Relaxed structures: amorphous Ge25As14Se43Te18

A learned potential made each cell by melting and quenching, and DFT then relaxed it at 0 K.

A cell of the glass, with its volume free (14 As, 25 Ge, 43 Se and 18 Te atoms), relaxed in r2SCAN+rVV10:
100
Lattice="14.605 0 0 0 14.605 0 0 0 14.605" pbc="T T T"
Te 12.373 13.746 0.47
Se 8.949 8.636 0.561
Te 5.316 10.377 0.593
Ge 2.769 1.793 0.899
Se 0.418 2.051 0.933
Se 12.902 6.017 0.883
As 3.307 13.962 0.929
Se 2.211 6.07 1.058
Se 6.416 6.208 1.246
Ge 8.818 6.318 1.181
As 10.278 0.486 1.375
Ge 6.791 8.547 1.625
Se 11.393 2.494 2.084
Te 3.186 9.809 2.248
Ge 12.647 10.196 2.269
Se 9.285 11.591 2.474
Se 3.576 2.819 2.864
Te 13.668 12.51 3.05
As 10.4 9.541 3.122
Te 14.059 8.218 3.163
Se 9.898 5.993 3.267
Se 2.948 13.522 3.261
As 7.406 3.103 3.363
Se 7.153 0.745 3.465
Ge 9.843 3.588 3.592
Se 6.868 8.87 3.988
Ge 2.763 1.064 4.251
Ge 4.52 8.993 4.33
Se 3.37 6.905 4.657
Te 0.23 1.289 4.849
Te 12.943 5.025 4.814
As 1.008 9.62 4.841
Ge 9.594 12.147 4.769
Se 10.603 14.287 5.103
Se 14.342 11.526 5.384
Ge 8.3 0.158 5.475
Se 10.801 10.277 5.456
As 11.115 3.375 5.696
Ge 6.903 3.438 5.757
Se 7.515 12.571 5.877
Te 0.433 3.758 6.082
As 4.315 0.949 6.201
Se 4.335 10.43 6.219
Se 4.589 3.359 6.281
Se 7.762 5.537 6.395
Te 0.016 8.111 6.739
As 4.332 6.555 6.818
Se 7.948 1.774 7.148
As 9.674 4.502 7.441
Se 2.356 0.731 7.556
Ge 3.856 8.732 7.829
Te 10.691 6.79 8.192
Se 1.346 11.612 8.359
Ge 1.501 9.228 8.525
Te 2.546 5.705 8.638
As 14.15 1.929 8.933
Se 5.062 12.33 8.908
Se 12.853 3.963 9.076
As 11.756 10.166 9.059
Te 9.206 10.045 9.164
Se 5.522 8.516 9.526
Ge 3.061 1.072 9.805
Se 6.078 4.663 10.002
Ge 2.984 12.005 10.016
Se 8.296 14.053 9.971
Se 5.364 1.522 10.107
Te 12.284 0.456 10.221
Ge 4.576 6.411 10.156
Se 0.25 8.368 10.374
Ge 5.997 13.882 10.464
Ge 9.767 6.158 10.607
Te 9.11 3.581 10.681
Te 1.307 2.698 10.806
Ge 11.606 2.86 10.808
Ge 8.773 11.904 10.9
Ge 12.13 10.946 11.213
Se 2.397 13.925 11.24
Se 8.02 7.363 11.621
Se 3.12 10.343 11.732
Se 14.179 12.032 11.681
Se 11.774 6.693 11.846
Ge 0.779 9.983 12.008
Se 7.001 11.066 12.279
Ge 6.755 5.311 12.382
Se 0.769 5.518 12.434
Se 10.575 12.249 12.385
Se 4.4 6.801 12.566
As 5.613 12.948 12.705
Se 12.481 3.039 13.015
Te 4.086 2.906 13.53
Te 9.195 1.053 13.595
Ge 2.833 5.18 13.559
Ge 11.654 5.184 13.651
As 14.451 0.421 13.884
Te 6.718 0.094 14.318
Se 9.404 4.662 14.253
Ge 0.299 6.815 14.4
As 0.429 9.331 14.385
Se 12.713 9.851 14.476
Se 1.349 13.168 14.456

A cell of the glass, with its volume free (14 As, 25 Ge, 43 Se and 18 Te atoms), relaxed in r2SCAN+rVV10:
100
Lattice="14.6064 0 0 0 14.6064 0 0 0 14.6064" pbc="T T T"
Ge 9.256 11.422 0.083
Se 11.923 14.293 0.157
As 2.433 0.039 0.266
Se 9.07 7.393 0.291
Se 8.197 13.578 0.372
Te 0.664 1.969 0.512
As 6.914 8.328 0.841
Te 0.832 6.401 1.196
Se 12.302 3.486 1.548
Te 3.322 5.272 1.578
Se 1.198 13.02 1.579
Te 0.903 9.052 1.784
Te 4.187 1.149 1.949
As 9.916 3.722 1.933
Se 12.212 6.981 1.917
Ge 11.992 1.164 1.992
Se 10.512 10.731 2.006
Ge 10.226 8.353 2.122
Se 9.738 1.472 2.974
Ge 0.709 1.679 3.085
Se 4.544 12.202 3.097
Te 6.822 5.636 3.19
Te 4.193 8.96 3.496
Ge 2.414 13.084 3.647
As 13.461 0.149 3.675
Ge 4.349 6.293 3.77
Se 0.492 3.899 3.873
As 2.817 0.896 4.101
Te 6.489 3.077 4.182
Se 7.627 11.484 4.199
Ge 12.714 6.892 4.262
Ge 6.953 9.106 4.351
Te 9.481 7.914 4.64
Se 11.843 8.948 5.058
Te 0.971 11.445 5.115
Se 11.509 5.001 5.176
Se 0.241 6.874 5.314
As 5.616 12.209 5.277
Ge 10.039 1.888 5.529
Ge 13.459 3.642 5.538
Se 5.87 0.05 5.611
Se 12.611 1.34 5.612
Te 3.053 9.795 5.902
Se 9.733 14.097 5.923
Te 3.686 5.399 6.148
As 5.734 3.825 6.624
Se 6.26 9.17 6.733
Se 7.57 5.312 7.045
Ge 7.709 14.315 7.081
As 13.865 8.12 7.224
Se 14.602 3.884 7.614
Ge 6.854 7.344 8.133
Se 0.495 14.493 8.057
Te 10.278 8.357 8.234
Se 7.351 12.249 8.168
As 12.147 6.487 8.292
Se 7.687 1.524 8.608
Ge 14.172 1.916 8.883
Se 11.819 1.744 9.043
Se 3.893 2 9.071
Te 0.914 7.372 9.095
Se 10.976 12.326 9.334
As 5.257 12.821 9.261
Te 4.594 7.653 9.536
Se 0.589 11.102 9.502
Ge 5.769 0.636 9.73
Ge 4.168 4.853 9.709
As 8.609 7.282 9.958
Ge 0.548 13.382 10.173
Ge 11.648 14.32 10.308
Te 10.343 4.718 10.383
Se 6.476 4.413 10.539
As 13.339 6.689 10.491
Se 0.545 2.79 10.863
Ge 2.638 1.672 11.09
Se 7.976 9.367 11.077
Ge 9.163 12.298 11.11
Se 12.5 8.824 11.32
Se 2.541 13.891 11.38
Ge 14.541 9.988 11.529
Se 5.926 12.166 11.469
Se 9.694 0.372 11.561
Ge 5.725 8.731 11.675
As 4.09 10.642 11.749
Se 13.517 14.114 11.733
Se 2.999 5.126 11.935
Se 6.175 0.697 12.077
Ge 5.91 3.039 12.337
Se 1.615 8.456 12.293
Te 11.233 4.181 12.887
Se 10.718 11.421 12.871
As 3.527 3.074 12.976
Se 14.552 11.49 13.364
Te 5.429 7.089 13.663
Ge 9.786 0.437 13.986
Ge 1.648 10.003 14.113
Se 3.797 11.033 14.111
Ge 9.381 2.91 14.253
Se 7.087 3.535 14.364
Se 7.036 10.571 14.545

A cell of the glass, with its volume free (14 As, 25 Ge, 43 Se and 18 Te atoms), relaxed in r2SCAN+rVV10:
100
Lattice="14.5097 0 0 0 14.5097 0 0 0 14.5097" pbc="T T T"
Te 11.167 3.036 0.052
Ge 5.696 6.959 0.263
Se 7.143 9.171 0.31
As 7.648 12.456 0.381
Se 1.136 14.044 0.396
Se 3.541 8.234 0.67
Se 14.141 6.187 0.838
Se 9.47 6.082 0.901
Ge 8.172 1.672 1.187
Ge 12.294 0.833 1.329
As 2.429 1.33 1.293
Ge 1.597 5.065 1.708
Ge 11.39 8.993 1.772
Se 11.518 11.34 1.956
As 10.909 4.551 2.15
Se 0.791 2.885 2.26
Ge 13.624 7.961 2.319
Te 0.799 9.945 2.326
Se 10.166 14.409 2.256
Te 3.862 12.361 2.433
Ge 6.465 13 2.454
Ge 5.839 9.6 2.678
Se 6.531 0.812 2.896
Te 6.516 6.834 2.985
Se 8.944 3.491 3.267
Ge 13.399 11.301 3.432
Se 2.27 6.526 3.503
Se 9.897 8.306 3.51
Se 7.58 11.231 3.608
Se 14.085 13.556 3.601
Se 4.666 3.547 3.939
Ge 10.072 1.514 4.03
Ge 4.461 5.893 4.235
Se 13.395 6.889 4.454
Se 12.307 2.107 4.601
Se 2.467 0.901 4.786
Ge 3.896 12.075 5.042
Ge 11.597 8.266 5.149
Te 4.104 9.441 5.165
Ge 12.761 14.399 5.418
Ge 3.244 2.917 5.745
Te 12.716 10.549 5.857
Te 10.557 13.039 5.87
Se 5.562 13.468 5.918
Se 9.083 0.678 5.975
Se 1.229 4.049 6.247
Se 1.838 12.076 6.24
Te 5.184 6.07 6.751
Ge 1.718 14.383 6.761
Se 10.548 7.304 7.05
As 12.268 5.615 7.313
Ge 6.194 11.487 7.279
Se 13.985 0.274 7.427
Ge 3.907 8.21 7.506
Se 11.055 3.657 7.831
Se 1.62 7.54 7.833
Ge 4.16 2.469 8.006
Se 6.506 2.198 8.302
Ge 1.738 5.189 8.275
Se 2.94 0.515 8.704
Te 8.953 10.135 8.675
Se 8.03 12.523 8.708
Te 4.124 11.869 9.142
As 7.745 5.582 9.412
As 13.118 6.613 9.415
Se 0.339 10.462 9.541
Se 3.466 4.15 9.557
Se 11.72 12.526 9.566
Ge 9.903 4.42 9.749
Te 4.966 9.202 9.704
Se 0.039 4.749 9.861
As 11.098 10.291 10.079
As 6.788 3.443 10.407
Se 9.013 2.495 10.859
Ge 13.675 12.073 10.857
As 5.846 13.105 10.863
Se 0.54 13.979 11
Te 11.415 5.931 11.242
Se 7.912 6.8 11.501
Te 5.35 6.523 11.571
Ge 1.03 9.498 11.592
Se 2.216 7.467 11.744
Se 6.832 11.075 11.736
Se 3.902 1.478 11.979
Te 10.492 11.028 12.699
Se 0.282 2.7 12.796
Se 13.6 8.908 12.807
As 3.79 8.974 12.917
Se 2.332 11.006 12.866
As 4.656 13.969 13.027
Ge 14.327 0.395 13.065
As 13.098 11.234 13.174
Te 7.246 0.045 13.391
As 9.041 4.562 13.423
Se 12.07 14.359 13.476
Ge 2.491 2.504 13.654
Te 10.43 8.342 13.945
As 5.847 11.006 13.946
Te 6.817 3.711 14.208
Te 3.246 4.934 14.207

A cell of the glass, with its volume free (14 As, 25 Ge, 43 Se and 18 Te atoms), relaxed in r2SCAN+rVV10:
100
Lattice="14.4766 0 0 0 14.4766 0 0 0 14.4766" pbc="T T T"
Ge 12.749 5.726 0.04
Se 2.27 2.098 0.057
Se 4.571 4.837 0.161
Se 7.974 5.658 0.338
Se 11.329 7.667 0.302
Te 1.098 13.817 1.01
Ge 6.593 2.831 1.139
Se 11.393 4.071 1.069
Se 0.355 5.992 1.16
Se 12.044 0.427 1.393
Ge 5.836 10.057 1.417
Se 5.116 0.763 1.457
Se 3.351 9.719 1.698
Se 8.534 13.324 1.723
As 13.071 2.625 2.003
Se 9.244 9.774 2.357
Ge 10.096 0.418 2.647
Te 13.736 9.941 2.557
Se 8.876 2.49 2.704
Ge 6.431 13.962 2.849
Se 5.896 8.006 2.857
Te 2.047 3.455 3.433
Se 5.868 11.711 3.513
Se 12.528 6.59 3.609
Ge 8.057 8.248 3.669
Te 0.584 14.006 3.719
Se 9.222 6.147 3.914
As 0.109 7.838 3.939
Ge 8.479 11.613 3.905
As 2.722 1.018 4.196
Se 12.438 2.656 4.35
Te 12.327 11.151 4.561
Se 5.673 4.838 4.714
Ge 8.478 1.599 4.916
Se 10.275 0.03 4.998
Se 6.436 0.475 5.061
Ge 13.172 4.818 5.051
Se 1.823 10.443 5.151
As 1.143 4.899 5.416
Ge 7.863 5.117 5.517
Se 8.306 9.449 5.8
Se 4.515 8.162 6.054
As 14.157 8.229 6.334
As 14.201 10.683 6.374
As 11.752 7.756 6.46
Ge 2.252 1.254 6.622
Se 8.87 3.233 6.569
Te 4.702 3.828 6.856
Se 12.08 5.409 7.109
Ge 6.557 8.575 7.14
Ge 3.069 9.788 7.117
Ge 0.886 3.227 7.196
Te 0.717 13.747 7.329
Se 4.583 11.605 7.368
Se 7.926 12.613 7.445
Te 13.053 2.066 7.543
Se 7.776 6.418 7.608
Se 4.153 0.733 8.026
Ge 2.828 6.169 8.051
Ge 3.054 13.121 8.339
Ge 11.138 12.477 8.442
Te 9.347 0.007 8.738
Ge 6.094 5.016 8.797
Te 11.772 8.392 9.121
Se 1.604 4.273 9.181
Te 2.056 8.768 9.357
Se 6.694 9.232 9.415
Ge 7.591 11.467 9.475
Te 13.843 10.144 9.675
Se 4.633 6.461 9.879
Se 7.638 3.628 9.959
Ge 13.257 2.826 10.171
Te 13.059 13.146 10.196
As 9.871 11.614 10.489
Se 2.38 12.54 10.521
Se 10.976 1.774 10.65
Se 6.338 12.893 10.935
Se 4.378 2.749 11.338
Se 0.53 1.428 11.418
Ge 4.36 11.849 11.669
Se 10.371 5.103 11.875
Te 12.973 5.181 11.944
As 10.692 9.77 11.981
As 11.75 0.019 12.088
Ge 6.503 3.546 12.084
Se 1.65 5.477 12.136
As 9.644 13.266 12.341
Te 0.287 8.454 12.43
Se 4.229 9.563 12.351
Te 8.327 8.832 12.557
Ge 3.098 3.761 13.041
As 6.225 5.8 13.153
Ge 9.608 6.747 13.434
Se 7.607 2.005 13.463
As 0.078 1.589 13.711
Te 0.437 10.952 13.695
Se 4.038 12.832 13.809
Te 11.008 11.606 13.888
As 1.829 6.989 14.01
Ge 3 10.701 14.102

A cell of the glass, with its volume free (14 As, 25 Ge, 43 Se and 18 Te atoms), relaxed in r2SCAN+rVV10:
100
Lattice="14.5276 0 0 0 14.5276 0 0 0 14.5276" pbc="T T T"
Se 6.904 10.591 0.212
As 14.43 4.632 0.271
As 0.784 8.353 0.275
Se 5.652 6.996 0.371
Se 14.42 13.61 0.406
Se 4.718 13.699 0.641
Ge 7.784 6.026 0.865
As 5.657 3.204 1.052
Te 12.01 3.6 1.079
As 13.588 6.811 1.145
As 1.687 12.188 1.13
Se 11.104 12.606 1.533
Ge 6.035 8.946 1.682
As 2.51 5.14 1.902
Te 0.021 10.226 1.929
Se 2.48 2.675 2.376
Te 7.891 12.409 2.603
Ge 6.712 1.747 2.702
Ge 5.815 13.968 2.705
Te 3.903 9.797 2.855
Se 9.069 1.705 3.003
Te 0.486 6.118 3.245
Se 7.806 8.652 3.299
Te 11.362 5.214 3.396
Te 7.846 6.124 3.484
Ge 12.035 11.946 3.565
Se 13.076 1.727 3.85
Se 3.743 5.63 3.992
Se 11.583 9.671 3.989
Se 14.152 12.755 4.335
Ge 8.82 14.174 4.284
Ge 3.489 3.34 4.394
Se 4.261 13.865 4.532
Te 6.081 2.935 4.989
As 5.508 10.303 4.983
Ge 12.201 3.55 5.17
Se 10.825 13.242 5.337
Ge 13.005 0.029 5.463
As 0.756 9.929 5.535
As 13.012 8.786 5.733
Ge 5.664 0.566 6.039
Se 2.098 2.306 5.996
Se 5.661 8.147 6.014
Se 10.056 7.473 6.303
Se 1.742 7.819 6.276
Te 10.339 2.426 6.54
Se 3.817 11.135 6.542
Se 7.774 14.163 6.462
Se 13.901 4.514 6.56
Ge 3.695 8.851 7.156
As 12.528 10.459 7.513
Se 7.555 4.568 7.717
Se 4.094 5.085 7.661
Se 0.358 10.918 7.719
Te 13.711 14.517 7.945
Ge 3.341 2.813 7.961
As 9.98 4.648 8.098
Se 4.913 1.024 8.233
Ge 10.051 8.297 8.423
Se 8.579 10.195 8.438
Te 13.032 4.283 8.929
Ge 12.183 1.777 9.15
As 7.094 6.478 9.131
Se 12.182 8.886 9.335
Se 0.871 6.761 9.472
Ge 3.201 6.249 9.599
Te 4.089 8.706 9.681
Se 8.173 1.433 9.782
Se 2.072 2.738 9.947
Ge 10.025 2.875 9.859
Se 9.342 6.663 10.081
Se 10.779 13.08 10.126
Se 2.861 13.521 10.344
Ge 8.167 10.549 10.731
Se 14.116 11.936 10.802
Te 6.832 12.719 11.16
Ge 8.982 14.202 11.17
Ge 3.26 1.111 11.323
Te 6.333 5.112 11.303
Te 13.335 1.127 11.594
Se 6.813 8.77 11.641
As 3.754 5.045 11.653
Ge 0.724 6.747 11.845
Se 10.531 3.888 11.924
Se 5.548 1.441 11.971
Ge 12.335 13.128 12.043
As 1.234 13.066 12.116
Se 9.977 10.388 12.314
Se 14.338 4.604 12.395
Te 13.739 8.657 12.716
Se 2.907 7.053 12.828
Ge 11.393 2.028 13.243
Se 9.563 0.343 13.378
Ge 8.326 9.119 13.441
Te 2.612 11.19 13.38
Se 2.331 1.534 13.485
Ge 4.639 1.378 14.18
Te 7.965 3.622 14.371
Se 9.53 7.354 14.463
Ge 12.858 11.742 14.455

A cell of the glass, with its volume free (14 As, 25 Ge, 43 Se and 18 Te atoms), relaxed in r2SCAN+rVV10:
100
Lattice="14.522 0 0 0 14.522 0 0 0 14.522" pbc="T T T"
Te 12.06 11.365 0.001
Se 10.796 5.114 0.111
As 13.208 8.09 0.589
Ge 1.712 6.265 0.68
Se 13.921 5.815 0.778
As 10.844 7.416 0.934
Te 5.634 12.806 0.972
As 3.274 1.776 1.221
Se 5.707 8.759 1.286
Ge 12.025 0.461 1.668
Se 8.477 2.834 1.698
Ge 3.416 8.629 1.819
Te 0.976 2.818 1.952
Se 8.68 10.578 2.103
Ge 10.511 3.952 2.159
Se 13.88 13.585 2.21
Se 10.026 13.809 2.188
Ge 6.297 10.761 2.448
Se 4.95 3.039 2.528
Se 3.045 6.415 2.657
Se 3.008 14.372 2.721
Te 2.407 10.763 2.915
Se 12.231 2.463 2.975
Ge 8.787 1.037 3.23
Ge 8.343 7.275 3.171
Ge 0.804 0.624 3.352
Se 12.01 10.113 3.417
Se 6.825 14.416 3.927
Se 6.237 6.189 3.987
Se 9.912 5.329 4.071
Ge 9.761 10.27 4.201
As 4.985 1.478 4.3
Se 0.465 8.296 4.409
Se 13.348 4.912 4.843
Se 5.992 10.393 4.782
Se 9.837 1.81 5.215
Ge 12.767 8.776 5.206
Ge 3.676 10.787 5.212
Ge 11.645 6.508 5.391
Se 9.075 8.352 5.383
Se 9.422 12.19 5.491
As 0.028 14.439 5.626
Te 2.696 4.777 5.65
Ge 0.561 6.274 5.66
As 7.257 5.389 5.945
Se 3.989 13.031 5.931
Se 6.064 3.094 6.031
Ge 7.995 1.777 6.702
Ge 2.055 14.006 6.929
Te 13.913 2.016 6.974
Te 2.883 9.408 7.265
Ge 1.735 3.105 7.404
Te 12.592 9.962 7.534
Ge 10.707 11.781 7.455
Se 11.373 14.1 7.547
Se 7.053 14.262 7.482
Se 3.314 1.365 7.671
Se 11.044 6.106 7.686
Te 5.937 6.787 7.655
Se 0.1 7.032 7.875
As 13.186 5.146 8.28
Se 8.958 3.129 8.384
Se 1.253 12.736 8.776
As 3.252 11.408 9.062
Te 9.183 11.163 9.446
Te 7.947 6.489 9.539
Se 1.649 4.17 9.557
As 11.13 0.418 9.748
Se 5.264 3.416 9.746
As 6.992 0.023 9.865
Ge 7.408 2.449 10.036
Ge 9.175 13.578 10.396
As 0.618 2.21 10.495
Se 6.015 9.656 10.659
Ge 13.174 5.459 10.761
Te 12.816 13.232 10.824
Te 2.379 10.007 11.109
Se 0.223 7.115 11.426
Ge 6.454 7.48 11.413
Se 10.968 5.945 11.535
As 11.015 8.36 11.519
Se 4.27 6.512 11.586
Te 5.059 13.075 11.673
Se 13.505 3.377 11.881
Ge 4.636 2.813 11.975
Te 2.527 1.264 12.106
Se 8.14 3.021 12.218
Ge 13.24 8.518 12.641
Te 14.42 10.872 12.663
Ge 6.437 10.968 12.73
Se 9.103 13.468 12.764
Se 6.451 1.521 12.957
Ge 11.472 13.372 13.037
As 4.643 4.922 13.33
Te 7.867 6.794 13.49
As 9.69 8.724 13.615
Te 3.817 11.463 13.607
Se 2.328 4.443 13.798
Se 12.14 0.997 13.906
Se 2.193 8.398 14.309
